Relaxed structures: Fm-3m Al(111) on R-3m PdCoO2(0001)

1 cell of Al(111) on 1 of PdCoO2(0001), with [1-10] along [1-210]; the film is strained by +0.1% and +0.1% in the plane and +0.0% along its normal. The learned potential PET-MAD placed the film on the substrate, for up to three pairs of terminations. DFT then relaxed up to 6 Å on each side of the interface, with the rest of the substrate held and the rest of the film rigid, and the same atoms of each slab alone.

The strained slab of Fm-3m Al(111) alone (Al6), relaxed in r2SCAN+rVV10:
6
Lattice="2.817 0 0 -1.4085 2.4396 0 0 0 25.6" pbc="T T F"
Al 1.398 0.823 7.041
Al 2.808 0.008 9.358
Al -0.012 1.634 11.652
Al 1.397 0.821 13.949
Al 2.807 0.004 16.243
Al -0.014 1.625 18.559

The interface (Al6Co2O4Pd2), relaxed in r2SCAN+rVV10:
14
Lattice="2.817 0 0 -1.4085 2.4396 0 0 0 38.4" pbc="T T F"
Pd 0.01 0.014 7.562
O 2.815 0.003 9.626
Co 1.405 0.815 10.565
O -0.003 1.629 11.52
Pd -0.005 1.627 13.51
O -0.01 1.627 15.516
Co 2.806 0.001 16.464
O 1.397 0.814 17.486
Al 1.396 0.815 19.324
Al 2.807 0.001 21.64
Al 0.01 1.615 23.953
Al 1.419 0.802 26.251
Al -1.397 2.425 28.544
Al 0.008 1.606 30.86
